Relaxed structures from a DFT study of one Mo atom on free-standing monolayer 1H-MoS2 with one S vacancy in the upper face

They can include metastable forms and reference structures, such as a clean host or a free molecule. Learned potentials proposed many of the starting structures, and made any amorphous part.

A slab (Mo28S53), relaxed in r2SCAN+rVV10:
81
Lattice="14.2758 8.2421 0 -14.2758 8.2421 0 0 0 17" pbc="T T F"
S 14.262 8.235 6.734
S -1.606 2.79 6.835
S 1.579 2.811 6.82
S -11.049 8.204 6.817
S 1.613 13.699 6.836
S 4.752 2.745 6.924
S -6.337 5.491 6.93
S -3.185 5.509 6.92
S -0.009 5.541 6.895
S 3.175 5.494 6.933
S 6.335 5.488 6.947
S 9.494 5.482 6.923
S -7.927 8.245 6.93
S 1.586 8.25 6.933
S 4.761 8.231 6.947
S 7.93 8.234 6.937
S 11.075 8.226 6.857
S -4.765 8.251 6.946
S -1.599 8.261 6.933
S -6.355 10.986 6.946
S -3.178 10.995 6.939
S -0.009 10.986 6.918
S 3.177 10.971 6.921
S 6.354 10.968 6.931
S 9.509 10.984 6.915
S -1.613 13.723 6.86
S 4.796 13.705 6.892
Mo -1.547 0.918 8.333
Mo -12.718 9.139 8.266
Mo 0.022 14.69 8.335
Mo -0.022 3.674 8.403
Mo 11.11 6.416 8.438
Mo 3.173 14.629 8.401
Mo 3.144 3.641 8.462
Mo -3.171 3.657 8.452
Mo 6.33 3.655 8.499
Mo -7.933 6.404 8.475
Mo -4.76 6.411 8.492
Mo -1.593 6.419 8.474
Mo 1.579 6.41 8.478
Mo 4.75 6.4 8.504
Mo 7.931 6.405 8.495
Mo -9.547 9.145 8.459
Mo 6.352 9.148 8.499
Mo -6.357 9.157 8.502
Mo -3.176 9.17 8.5
Mo -0.004 9.165 8.487
Mo 3.171 9.156 8.494
Mo 9.54 9.154 8.467
Mo -4.763 11.909 8.495
Mo -1.577 11.929 8.47
Mo 1.581 11.911 8.454
Mo 4.762 11.895 8.473
Mo 7.935 11.898 8.484
S -11.246 8.203 9.949
S 1.476 2.635 9.954
S -4.738 2.739 10.026
S -1.541 2.678 9.963
S 4.719 2.723 10.029
S -6.351 5.49 10.041
S -3.164 5.476 10.03
S -0.012 5.472 10.007
S 3.145 5.462 10.038
S 9.542 5.51 10.031
S -7.971 8.234 10.035
S -1.587 8.244 10.045
S 1.579 8.239 10.043
S 7.962 8.242 10.044
S 11.225 8.244 9.978
S -3.158 11.018 10.046
S 0.003 11.013 10.028
S 3.161 11.007 10.031
S 6.346 10.988 10.043
S 4.735 13.739 10.004
S -1.524 13.847 9.98
S 1.551 13.815 9.963
S 6.341 5.487 10.057
S -4.763 8.242 10.054
S 4.756 8.238 10.055
S -6.353 10.99 10.056
Mo 0.186 0.11 10.266

A slab (Mo28S53), relaxed in r2SCAN+rVV10:
81
Lattice="14.2758 8.2421 0 -14.2758 8.2421 0 0 0 17" pbc="T T F"
S 0.003 0.004 6.733
S -1.583 2.788 6.847
S 11.04 8.219 6.822
S -1.642 13.695 6.819
S 1.626 13.719 6.843
S 4.758 2.748 6.911
S -4.758 2.751 6.926
S 1.592 2.777 6.852
S -9.49 5.48 6.914
S -6.332 5.488 6.945
S -3.172 5.486 6.946
S 0 5.524 6.916
S 3.167 5.504 6.929
S 6.319 5.494 6.927
S 9.463 5.465 6.885
S -11.073 8.234 6.85
S -7.924 8.234 6.928
S -4.757 8.228 6.949
S -1.588 8.244 6.946
S 7.908 8.247 6.923
S 1.585 8.256 6.946
S 4.745 8.251 6.95
S -6.359 10.97 6.927
S -3.18 10.969 6.924
S 0.002 10.989 6.927
S 3.163 10.994 6.945
S 6.345 10.987 6.945
Mo -12.723 9.137 8.344
Mo 12.704 9.116 8.3
Mo -0.028 14.686 8.292
Mo 0.012 3.657 8.429
Mo -11.1 6.426 8.426
Mo 11.08 6.4 8.392
Mo -3.151 3.631 8.476
Mo 3.162 3.65 8.459
Mo 6.334 3.658 8.48
Mo -7.93 6.406 8.488
Mo -4.752 6.397 8.508
Mo -1.584 6.405 8.495
Mo 1.582 6.414 8.49
Mo 4.746 6.409 8.495
Mo 7.917 6.406 8.469
Mo -6.352 9.149 8.495
Mo 9.524 9.148 8.455
Mo -9.533 9.157 8.458
Mo -3.175 9.157 8.5
Mo -0.004 9.169 8.499
Mo 3.163 9.171 8.509
Mo 6.341 9.157 8.5
Mo -4.77 11.898 8.469
Mo -1.592 11.919 8.455
Mo 1.569 11.942 8.475
Mo 4.755 11.911 8.493
Mo 7.937 11.898 8.498
S -1.566 13.843 9.949
S -1.491 2.616 9.976
S 1.541 2.659 9.974
S 4.738 2.736 10.024
S -9.542 5.515 10.025
S -3.153 5.457 10.049
S 0.004 5.463 10.027
S 3.157 5.47 10.039
S 6.341 5.49 10.039
S 9.526 5.502 9.997
S -11.199 8.248 9.972
S -7.96 8.243 10.038
S 7.951 8.234 10.032
S 11.2 8.21 9.951
S -6.352 10.99 10.039
S -3.17 11.014 10.032
S -0.012 11.026 10.033
S 3.149 11.027 10.049
S 9.54 10.962 10.033
S 1.521 13.89 9.974
S -6.348 5.488 10.056
S -4.762 8.238 10.057
S -1.587 8.241 10.055
S 1.578 8.245 10.057
S 4.753 8.242 10.058
S 6.342 10.991 10.054
Mo -0.145 16.375 10.267

A slab (Mo28S53), relaxed in r2SCAN+rVV10:
81
Lattice="14.2758 8.2421 0 -14.2758 8.2421 0 0 0 17" pbc="T T F"
S 0.011 0.014 6.733
S -1.582 2.837 6.816
S 1.604 2.811 6.837
S 11.049 8.226 6.82
S -1.615 13.721 6.836
S -4.755 2.765 6.925
S 4.764 2.763 6.919
S -9.497 5.504 6.924
S -6.339 5.51 6.947
S -3.179 5.52 6.93
S 3.184 5.53 6.921
S 6.336 5.513 6.934
S 9.479 5.486 6.895
S 0.008 5.566 6.892
S -11.08 8.249 6.862
S -7.935 8.257 6.94
S -4.766 8.255 6.947
S -1.589 8.274 6.931
S 1.598 8.283 6.932
S 4.766 8.272 6.948
S 7.928 8.268 6.934
S -6.357 10.991 6.934
S -3.18 10.994 6.921
S 0.007 11.008 6.916
S 3.179 11.015 6.938
S 6.354 11.007 6.948
S 1.612 13.744 6.859
Mo -1.558 0.924 8.264
Mo 1.539 0.939 8.337
Mo -0.023 14.709 8.335
Mo 0.019 3.699 8.401
Mo -11.114 6.436 8.439
Mo -3.172 14.651 8.404
Mo -6.331 3.677 8.5
Mo -3.148 3.667 8.459
Mo 3.168 3.679 8.455
Mo 6.338 3.678 8.488
Mo -7.934 6.428 8.496
Mo -4.753 6.424 8.503
Mo -1.581 6.434 8.475
Mo 1.592 6.442 8.474
Mo 4.759 6.433 8.495
Mo 7.933 6.427 8.479
Mo -9.545 9.176 8.472
Mo -6.355 9.171 8.502
Mo -3.174 9.179 8.493
Mo 0.002 9.188 8.485
Mo 3.176 9.191 8.5
Mo 6.356 9.179 8.505
Mo 9.549 9.167 8.463
Mo -4.764 11.917 8.475
Mo -1.583 11.932 8.453
Mo 1.576 11.949 8.468
Mo 4.762 11.93 8.496
S -1.482 2.666 9.949
S -4.718 2.747 10.029
S 1.534 2.701 9.963
S 4.734 2.761 10.03
S -9.545 5.531 10.033
S -3.147 5.487 10.036
S 0.008 5.496 10.005
S 3.161 5.499 10.032
S 6.349 5.513 10.044
S 9.541 5.519 10.008
S 11.257 8.226 9.954
S -11.233 8.263 9.982
S -7.965 8.263 10.047
S -1.581 8.262 10.042
S 1.585 8.266 10.044
S 7.972 8.257 10.039
S -6.348 11.011 10.046
S -3.162 11.028 10.031
S -0.004 11.034 10.026
S 3.156 11.039 10.045
S -1.55 13.833 9.963
S 1.522 13.863 9.979
S -6.342 5.51 10.057
S -4.758 8.26 10.056
S 4.762 8.265 10.056
S 6.352 11.012 10.058
Mo -0.198 0.133 10.267

A slab (Mo28S53, net moment 2 μB), relaxed in r2SCAN+rVV10:
81
Lattice="14.2758 8.2421 0 -14.2758 8.2421 0 0 0 17" pbc="T T F"
Mo 0.005 14.549 6.131
S -0.013 0.069 7.558
S -1.725 13.68 7.572
S 1.731 13.664 7.571
S 1.607 2.75 7.674
S -4.771 2.761 7.734
S -1.619 2.777 7.654
S 4.763 2.755 7.744
S -9.462 5.491 7.713
S -3.182 5.505 7.737
S -0.001 5.506 7.715
S 3.175 5.49 7.743
S 9.466 5.495 7.716
S -1.597 8.238 7.73
S 1.596 8.232 7.73
S 7.916 8.245 7.741
S -11.092 8.277 7.672
S -7.925 8.251 7.745
S 11.069 8.271 7.66
S -3.204 10.966 7.717
S 0.001 10.968 7.686
S 3.209 10.955 7.715
S 6.357 10.984 7.746
S -6.332 5.499 7.751
S 6.329 5.492 7.756
S -4.769 8.241 7.754
S 4.766 8.229 7.754
S -6.359 10.988 7.752
Mo 0.036 14.643 9.029
Mo -1.552 0.94 9.147
Mo 1.522 0.9 9.176
Mo -0.006 3.639 9.232
Mo -11.089 6.433 9.212
Mo 11.088 6.446 9.215
Mo -1.585 11.907 9.221
Mo 1.595 11.897 9.223
Mo 3.158 3.647 9.285
Mo -6.341 3.667 9.304
Mo -3.165 3.66 9.275
Mo 6.337 3.664 9.312
Mo -7.923 6.416 9.298
Mo -4.754 6.412 9.311
Mo -1.586 6.407 9.285
Mo 1.581 6.403 9.287
Mo 4.749 6.403 9.314
Mo 7.922 6.415 9.299
Mo -9.534 9.163 9.281
Mo -6.351 9.162 9.312
Mo -3.175 9.161 9.294
Mo 0 9.16 9.268
Mo 3.175 9.153 9.294
Mo 6.347 9.158 9.309
Mo 9.524 9.167 9.271
Mo -4.761 11.914 9.285
Mo 4.762 11.908 9.282
S -1.506 13.837 10.681
S 1.534 13.818 10.699
S -4.739 2.741 10.844
S -1.536 2.673 10.79
S 1.518 2.659 10.793
S -9.546 5.516 10.82
S -0.003 5.457 10.821
S 9.55 5.523 10.823
S -11.212 8.235 10.778
S -1.576 8.246 10.839
S 1.574 8.243 10.84
S 11.205 8.258 10.768
S -3.145 11.022 10.825
S 0.001 11.022 10.795
S 3.152 11.011 10.826
S 4.734 2.735 10.854
S -6.344 5.498 10.865
S -3.155 5.479 10.851
S 3.148 5.472 10.855
S 6.343 5.496 10.869
S -7.957 8.247 10.857
S -4.753 8.25 10.865
S 4.753 8.243 10.865
S 7.955 8.249 10.854
S -6.337 11.001 10.861
S 6.339 10.998 10.857

A slab (Mo28S53, net moment 4 μB), relaxed in r2SCAN+rVV10:
81
Lattice="14.2758 8.2421 0 -14.2758 8.2421 0 0 0 17" pbc="T T F"
Mo -0.014 1.808 6.088
S -1.653 2.816 7.642
S -0.018 16.413 7.638
S 1.642 2.753 7.679
S 0.003 5.533 7.74
S -11.095 8.248 7.707
S 11.067 8.226 7.686
S -1.596 13.696 7.713
S 1.604 13.68 7.693
S -6.351 5.505 7.787
S -3.199 5.531 7.769
S 3.192 5.506 7.778
S 6.349 5.493 7.797
S -7.935 8.25 7.787
S 1.594 8.248 7.784
S 4.766 8.239 7.797
S 7.923 8.239 7.777
S -4.771 8.256 7.799
S -1.595 8.256 7.784
S -9.495 10.994 7.783
S -6.346 10.989 7.799
S -3.179 10.982 7.785
S 0.001 10.974 7.775
S 3.182 10.971 7.779
S 6.342 10.983 7.786
S 9.486 11 7.761
S -4.767 13.725 7.771
S 4.773 13.725 7.762
Mo -1.571 0.949 9.146
Mo -0.006 3.656 9.237
Mo -12.742 9.104 9.204
Mo 0.046 14.637 9.194
Mo -6.351 3.666 9.336
Mo -3.19 3.678 9.3
Mo 3.182 3.659 9.318
Mo -7.943 6.414 9.336
Mo -4.768 6.42 9.346
Mo -1.59 6.412 9.319
Mo 1.589 6.406 9.324
Mo 7.942 6.413 9.34
Mo -9.546 9.157 9.322
Mo 0.002 9.156 9.339
Mo 3.177 9.155 9.349
Mo 6.353 9.157 9.348
Mo 9.534 9.161 9.3
Mo -4.754 11.909 9.345
Mo -1.58 11.908 9.319
Mo 1.591 11.904 9.316
Mo 4.755 11.903 9.334
Mo -3.147 14.659 9.28
Mo 3.15 14.654 9.272
Mo 4.763 6.409 9.352
Mo -6.358 9.162 9.357
Mo -3.176 9.163 9.351
Mo -7.929 11.904 9.354
S -1.544 2.692 10.787
S 1.52 2.661 10.787
S -0.002 5.449 10.843
S -11.227 8.229 10.825
S 11.225 8.268 10.791
S -1.518 13.811 10.819
S 1.557 13.8 10.837
S -4.742 2.742 10.87
S 4.736 2.738 10.893
S -6.357 5.497 10.898
S -3.168 5.483 10.883
S 3.16 5.474 10.892
S 6.356 5.498 10.907
S 9.56 5.519 10.876
S -7.97 8.243 10.897
S -4.765 8.247 10.911
S -1.583 8.232 10.894
S 1.584 8.23 10.895
S 4.766 8.242 10.909
S 7.97 8.25 10.888
S -6.341 10.997 10.912
S -3.157 11.008 10.899
S 0.004 11.002 10.883
S 3.165 11.001 10.894
S 6.343 10.995 10.898
S 4.721 13.754 10.867

A slab (Mo28S53), relaxed in r2SCAN+rVV10:
81
Lattice="14.2758 8.2421 0 -14.2758 8.2421 0 0 0 17" pbc="T T F"
S 0 0.009 6.734
S -1.593 2.828 6.819
S 1.593 2.807 6.835
S 11.039 8.22 6.819
S -1.625 13.716 6.837
S -4.765 2.76 6.924
S 4.754 2.757 6.916
S -9.506 5.497 6.922
S -6.348 5.504 6.946
S -3.189 5.512 6.931
S 3.174 5.524 6.92
S 6.326 5.507 6.932
S 9.469 5.479 6.894
S -0.003 5.558 6.893
S -11.088 8.241 6.857
S -4.774 8.248 6.947
S -7.943 8.251 6.938
S -1.599 8.267 6.931
S 1.587 8.277 6.932
S 4.754 8.266 6.947
S 7.917 8.261 6.931
S -6.366 10.985 6.932
S -3.189 10.988 6.921
S -0.004 11.001 6.916
S 3.167 11.009 6.937
S 6.344 11.001 6.946
S 1.601 13.737 6.858
Mo -1.569 0.916 8.267
Mo 1.534 0.933 8.332
Mo -0.032 14.704 8.335
Mo 0.008 3.691 8.401
Mo -11.123 6.43 8.437
Mo 11.092 6.403 8.403
Mo -6.342 3.671 8.498
Mo -3.158 3.659 8.461
Mo 3.158 3.673 8.453
Mo 6.329 3.672 8.486
Mo -7.943 6.421 8.494
Mo -4.763 6.417 8.503
Mo -1.591 6.427 8.476
Mo 1.581 6.435 8.473
Mo 4.748 6.426 8.493
Mo 7.922 6.42 8.476
Mo -9.554 9.17 8.469
Mo -6.364 9.165 8.5
Mo -3.184 9.173 8.493
Mo -0.008 9.181 8.485
Mo 3.165 9.185 8.499
Mo 6.345 9.172 8.503
Mo 9.537 9.161 8.46
Mo -4.774 11.911 8.474
Mo -1.593 11.927 8.454
Mo 1.566 11.943 8.468
Mo 4.751 11.924 8.494
S -4.73 2.74 10.029
S -1.491 2.657 9.952
S 1.526 2.694 9.962
S 4.725 2.754 10.027
S -9.554 5.525 10.031
S -3.157 5.48 10.036
S -0.001 5.489 10.005
S 3.152 5.492 10.03
S 6.339 5.506 10.042
S 9.53 5.513 10.006
S 11.238 8.22 9.952
S -11.24 8.257 9.978
S -7.975 8.257 10.045
S -1.591 8.255 10.042
S 1.575 8.26 10.044
S 7.96 8.25 10.037
S -6.358 11.004 10.045
S -3.172 11.023 10.031
S -0.014 11.028 10.027
S 3.146 11.033 10.044
S -1.561 13.829 9.963
S 1.513 13.858 9.979
S -6.353 5.503 10.056
S -4.768 8.254 10.055
S 4.751 8.258 10.055
S 6.341 11.006 10.056
Mo -0.192 0.13 10.266

A slab (Mo28S53, net moment 2 μB), relaxed in r2SCAN+rVV10:
81
Lattice="14.2758 8.2421 0 -14.2758 8.2421 0 0 0 17" pbc="T T F"
S -0.016 0.107 6.841
S -1.628 2.939 6.768
S 1.597 2.939 6.768
S -0.016 5.664 6.888
S -6.279 5.447 7.017
S 6.248 5.447 7.017
S 9.263 5.359 6.954
S -3.192 5.564 6.953
S 3.161 5.564 6.953
S -11.134 8.148 7.029
S 11.103 8.148 7.03
S -7.981 8.197 7.035
S -4.815 8.249 7.015
S 4.784 8.249 7.015
S 7.95 8.197 7.035
S -1.615 8.342 6.978
S 1.584 8.342 6.978
S -9.569 10.925 6.997
S -6.462 10.911 7.029
S 6.431 10.911 7.028
S 9.537 10.924 6.997
S -3.27 10.987 7.042
S 3.238 10.987 7.042
S -0.016 11.104 7.033
S 4.982 13.601 6.954
S -1.862 13.67 6.98
S 1.831 13.67 6.98
Mo -1.493 1.237 8.352
Mo 1.462 1.237 8.351
Mo -0.016 3.805 8.393
Mo -3.149 3.709 8.485
Mo 3.118 3.709 8.485
Mo -1.595 6.486 8.496
Mo 1.564 6.486 8.496
Mo -0.016 9.233 8.545
Mo 6.241 3.61 8.58
Mo -7.85 6.347 8.586
Mo 7.819 6.347 8.586
Mo -4.738 6.416 8.559
Mo 4.707 6.416 8.559
Mo -9.599 9.104 8.562
Mo -6.418 9.109 8.596
Mo 6.386 9.109 8.596
Mo 9.569 9.104 8.562
Mo -3.228 9.161 8.565
Mo 3.197 9.161 8.565
Mo -4.921 11.841 8.596
Mo 4.89 11.841 8.596
Mo -1.677 11.907 8.595
Mo 1.646 11.908 8.595
Mo 8.004 11.852 8.58
Mo -3.544 14.414 8.576
Mo 3.512 14.414 8.576
Mo -1.173 15.185 8.614
Mo 1.141 15.185 8.614
S -1.504 2.862 10.024
S 1.473 2.862 10.024
S -0.015 5.567 10.025
S -11.458 8.198 10.001
S 11.427 8.198 10.001
S -4.652 2.704 10.099
S 4.621 2.704 10.099
S -6.252 5.452 10.137
S -3.13 5.515 10.073
S 3.098 5.515 10.073
S 6.221 5.452 10.137
S -8.016 8.194 10.14
S -4.788 8.224 10.135
S 4.757 8.225 10.135
S 7.985 8.194 10.14
S -1.594 8.28 10.09
S 1.563 8.28 10.09
S -3.266 10.952 10.128
S -0.015 11.044 10.122
S 3.234 10.952 10.128
S -9.301 5.375 10.221
S 9.269 5.375 10.221
S -6.478 10.916 10.16
S 6.446 10.916 10.16
S -1.877 13.623 10.232
S 1.846 13.623 10.232

A slab (Mo28S53, net moment 2 μB), relaxed in r2SCAN+rVV10:
81
Lattice="14.2758 8.2421 0 -14.2758 8.2421 0 0 0 17" pbc="T T F"
S 0.08 0.584 6.473
S -1.883 13.375 6.75
S -1.656 2.967 6.902
S 1.653 2.951 6.931
S 11.208 8.189 6.888
S -4.776 2.757 7.042
S -4.902 13.613 6.997
S 6.316 5.444 7.119
S -6.375 5.497 7.143
S 3.197 5.537 7.097
S -3.225 5.559 7.103
S -0.01 5.61 7.053
S -11.095 8.165 7.113
S 4.774 8.23 7.11
S 7.939 8.208 7.052
S -1.625 8.252 7.142
S 1.601 8.253 7.124
S -9.517 10.936 7.134
S -3.232 10.873 7.122
S 0.032 10.924 7.122
S 6.33 10.977 7.119
S -7.988 8.225 7.188
S -4.819 8.23 7.173
S -6.395 10.92 7.156
S 3.151 10.992 7.164
S 4.727 13.703 7.162
Mo -0.729 15.225 7.529
S 1.301 13.892 7.591
Mo -1.462 1.142 8.341
Mo 1.502 1.07 8.387
Mo -3.256 14.526 8.423
Mo -0.013 3.734 8.523
Mo 9.587 9.131 8.534
Mo -3.182 3.687 8.598
Mo 3.177 3.688 8.626
Mo 7.937 6.373 8.626
Mo 6.381 9.127 8.646
Mo -1.581 11.784 8.618
Mo -7.957 6.376 8.724
Mo -4.789 6.402 8.708
Mo -1.607 6.418 8.662
Mo 1.592 6.421 8.655
Mo 4.769 6.404 8.674
Mo -9.605 9.13 8.708
Mo -6.396 9.127 8.744
Mo -3.219 9.124 8.723
Mo -0.005 9.124 8.695
Mo 3.202 9.132 8.688
Mo -7.958 11.871 8.703
Mo -4.791 11.868 8.666
Mo 4.763 11.875 8.716
Mo 7.94 11.875 8.654
Mo 1.55 11.792 8.769
Mo 3.228 14.566 8.809
Mo 0.638 15.33 9.521
S -1.366 13.926 9.797
S 11.322 8.22 9.918
S -1.526 2.728 10.093
S 1.504 2.737 10.075
S 8.042 8.227 10.146
S 9.566 10.909 10.145
S 4.691 2.732 10.242
S -3.174 5.458 10.218
S -0.004 5.476 10.175
S 3.166 5.486 10.216
S 6.363 5.491 10.224
S -11.461 8.232 10.229
S 1.602 8.212 10.237
S 4.81 8.221 10.229
S 6.388 10.934 10.225
S -3.177 11 10.235
S -4.703 13.746 10.165
S -6.344 5.438 10.252
S -8.019 8.217 10.283
S -4.797 8.212 10.294
S -1.6 8.207 10.253
S -0.061 10.929 10.268
S 3.198 10.906 10.281
S -6.364 10.983 10.268
S 4.819 13.673 10.322
S 1.787 13.514 10.527

A slab (Mo28S53, net moment 2 μB), relaxed in r2SCAN+rVV10:
81
Lattice="14.2758 8.2421 0 -14.2758 8.2421 0 0 0 17" pbc="T T F"
S -1.603 13.352 5.836
Mo -1.505 14.514 7.609
S -0.034 16.452 7.801
S -1.601 2.733 7.882
S 1.607 2.712 7.908
S -3.178 5.502 7.936
S 0.003 5.504 7.928
S -11.102 8.242 7.938
S 11.165 8.155 7.857
S 9.51 10.973 7.94
S -6.348 5.507 7.955
S 3.177 5.492 7.966
S 6.353 5.492 8.002
S 4.756 8.237 7.983
S 7.92 8.215 7.982
S -7.936 8.253 7.975
S -4.753 8.276 7.969
S -1.589 8.276 7.951
S 1.579 8.268 7.963
S -9.51 10.99 7.978
S -6.341 10.999 7.999
S 3.157 10.997 7.98
S 6.334 10.984 7.965
S -3.142 11.081 7.986
S -0.028 11.071 7.973
S -4.753 13.734 8.034
S 1.504 13.748 8.025
S 4.744 13.737 7.966
Mo -1.542 0.894 9.403
Mo -0.002 3.627 9.447
Mo -12.748 9.101 9.434
Mo -3.164 3.644 9.474
Mo 3.157 3.643 9.51
Mo -6.342 3.663 9.501
Mo -11.12 6.419 9.524
Mo -7.936 6.413 9.519
Mo -4.751 6.419 9.506
Mo -1.587 6.414 9.489
Mo 1.577 6.412 9.503
Mo 4.749 6.404 9.54
Mo 9.535 9.137 9.495
Mo -9.539 9.159 9.526
Mo -6.349 9.161 9.537
Mo -3.155 9.196 9.52
Mo -0.015 9.192 9.515
Mo 3.168 9.164 9.531
Mo 6.349 9.158 9.532
Mo 1.575 11.909 9.548
Mo 4.754 11.909 9.527
Mo -1.566 12.05 9.521
Mo 6.337 3.659 9.553
Mo 7.928 6.41 9.574
Mo 11.072 6.442 9.617
Mo -4.753 11.913 9.562
Mo 0.082 14.813 9.635
S -1.539 2.675 10.998
S 1.521 2.658 11.018
S -3.159 5.476 11.043
S -0.01 5.458 11.027
S 9.53 10.977 11.04
S 4.729 2.74 11.09
S -9.522 5.506 11.076
S -6.334 5.496 11.061
S 3.139 5.478 11.073
S 6.324 5.492 11.112
S -11.207 8.249 11.051
S -7.949 8.237 11.084
S -1.584 8.245 11.059
S 1.564 8.247 11.067
S 4.754 8.244 11.089
S -4.739 8.251 11.072
S 7.96 8.266 11.09
S 11.187 8.305 11.059
S -6.348 10.978 11.106
S -3.117 11.042 11.075
S -0.034 11.032 11.076
S 3.174 10.99 11.093
S 6.354 11 11.074
S 1.608 13.754 11.126
S -1.534 13.874 11.114
S -4.782 13.712 11.164

A slab (Mo28S53, net moment 4 μB), relaxed in r2SCAN+rVV10:
81
Lattice="14.2758 8.2421 0 -14.2758 8.2421 0 0 0 17" pbc="T T F"
S 0.078 16.433 5.812
S -1.56 2.78 5.926
S 7.894 8.186 5.926
S 11.146 8.28 5.904
S 1.63 2.744 5.964
S -4.734 2.799 5.981
S -9.473 5.496 6.022
S 0.03 5.489 6.046
S 3.189 5.488 6.037
S 6.363 5.473 6.026
S 4.752 8.232 6.025
S -11.057 8.255 5.957
S -9.48 10.988 6.034
S 3.188 10.99 6.039
S 6.378 11.007 6.022
S 1.593 13.717 5.973
S -4.687 13.762 6.033
S -1.566 13.757 6
S -6.311 5.489 6.064
S -3.141 5.499 6.061
S -7.881 8.246 6.051
S -4.718 8.244 6.086
S -1.564 8.247 6.082
S 1.593 8.245 6.061
S -6.292 10.996 6.064
S -3.132 11.003 6.078
S 0.007 10.998 6.065
Mo -1.441 0.898 7.346
Mo -12.711 9.119 7.445
Mo 9.492 9.161 7.424
Mo 0.033 3.595 7.544
Mo -11.102 6.426 7.529
Mo 11.182 6.547 7.549
Mo 6.364 9.152 7.544
Mo 0.026 14.726 7.47
Mo -3.12 3.625 7.57
Mo 3.19 3.639 7.578
Mo -7.906 6.411 7.605
Mo -4.724 6.395 7.63
Mo -1.555 6.392 7.62
Mo 1.611 6.398 7.607
Mo 4.78 6.4 7.585
Mo 7.966 6.413 7.552
Mo -9.502 9.155 7.576
Mo -6.312 9.165 7.627
Mo -3.139 9.171 7.642
Mo 0.022 9.168 7.629
Mo 3.192 9.16 7.6
Mo -7.901 11.903 7.598
Mo -4.708 11.942 7.613
Mo 1.603 11.926 7.589
Mo 4.782 11.91 7.584
Mo 7.968 11.878 7.597
Mo -1.555 11.959 7.614
S -1.549 2.572 9.141
S 1.568 2.631 9.08
S 0.036 5.423 9.137
S -9.532 5.513 9.125
S 3.199 5.467 9.148
S 6.389 5.503 9.133
S 9.607 5.604 9.117
S -11.182 8.24 9.069
S 4.8 8.241 9.133
S 7.987 8.243 9.066
S -9.502 10.976 9.142
S 3.193 11.009 9.147
S 6.365 10.967 9.128
S 1.562 13.835 9.081
S -1.522 13.933 9.11
S -3.129 5.443 9.162
S -6.326 5.467 9.162
S -7.929 8.245 9.159
S -4.732 8.239 9.188
S -1.552 8.232 9.186
S 1.618 8.237 9.168
S 9.64 10.881 9.174
S -6.306 11.019 9.168
S -3.132 11.041 9.182
S 0.028 11.032 9.17
Mo 11.212 8.96 9.408
S 11.307 7.814 11.188

A slab (Mo28S53, net moment 2 μB), relaxed in r2SCAN+rVV10:
81
Lattice="14.2758 8.2421 0 -14.2758 8.2421 0 0 0 17" pbc="T T F"
S 0.462 16.114 6.474
S -1.753 3.176 6.747
S 1.487 2.674 6.887
S -10.882 8.184 6.902
S 1.725 13.568 6.931
S -0.038 5.671 6.996
S -9.504 10.99 7.041
S -9.415 5.436 7.052
S -6.32 5.514 7.14
S 3.136 5.495 7.051
S 6.338 5.504 7.117
S -3.246 5.595 7.12
S -7.853 8.246 7.102
S 4.737 8.226 7.108
S 1.553 8.283 7.117
S 3.193 10.938 7.096
S -6.331 11.005 7.141
S -0.049 11.007 7.133
S 6.344 10.962 7.123
S 9.442 10.985 7.12
S -1.658 13.759 7.113
S 9.501 5.529 7.161
S 7.941 8.249 7.162
S -4.742 8.291 7.171
S -1.624 8.311 7.154
S -3.161 11.038 7.187
Mo -0.73 1.252 7.53
S 11.377 8.402 7.591
Mo -12.559 8.928 8.341
Mo -0.071 3.789 8.422
Mo 0.174 14.639 8.389
Mo 3.111 3.606 8.533
Mo -11.038 6.377 8.523
Mo -3.282 3.709 8.616
Mo 1.548 6.414 8.625
Mo 4.711 6.385 8.645
Mo -9.495 9.145 8.597
Mo 1.603 11.879 8.626
Mo 6.311 3.66 8.652
Mo -7.917 6.415 8.661
Mo -1.605 6.448 8.664
Mo 7.899 6.412 8.714
Mo -4.767 6.458 8.721
Mo 3.159 9.142 8.672
Mo 6.304 9.135 8.686
Mo -6.34 9.179 8.706
Mo -3.177 9.208 8.743
Mo -0.019 9.189 8.701
Mo -4.778 11.935 8.722
Mo 4.762 11.885 8.653
Mo 7.902 11.917 8.693
Mo -1.569 11.986 8.707
Mo 10.997 6.396 8.808
Mo 9.434 9.237 8.768
Mo 12.951 8.256 9.521
S -1.536 2.452 9.795
S 1.454 2.561 9.918
S 4.662 2.735 10.144
S 3.101 5.397 10.145
S -11.153 8.191 10.094
S 1.617 13.803 10.076
S -0.023 5.432 10.164
S -3.164 5.484 10.233
S 6.272 5.475 10.223
S 1.571 8.219 10.223
S 4.711 8.198 10.228
S -7.964 8.252 10.217
S 0.017 11.045 10.241
S 3.165 10.989 10.214
S 6.308 10.981 10.236
S 4.742 13.74 10.174
S -1.418 14.043 10.229
S -4.783 2.821 10.266
S -6.371 5.514 10.251
S 9.428 5.464 10.321
S -4.769 8.28 10.292
S -1.585 8.252 10.266
S 7.842 8.253 10.279
S -6.398 11.008 10.25
S -3.153 11.068 10.282
S 10.805 8.17 10.526
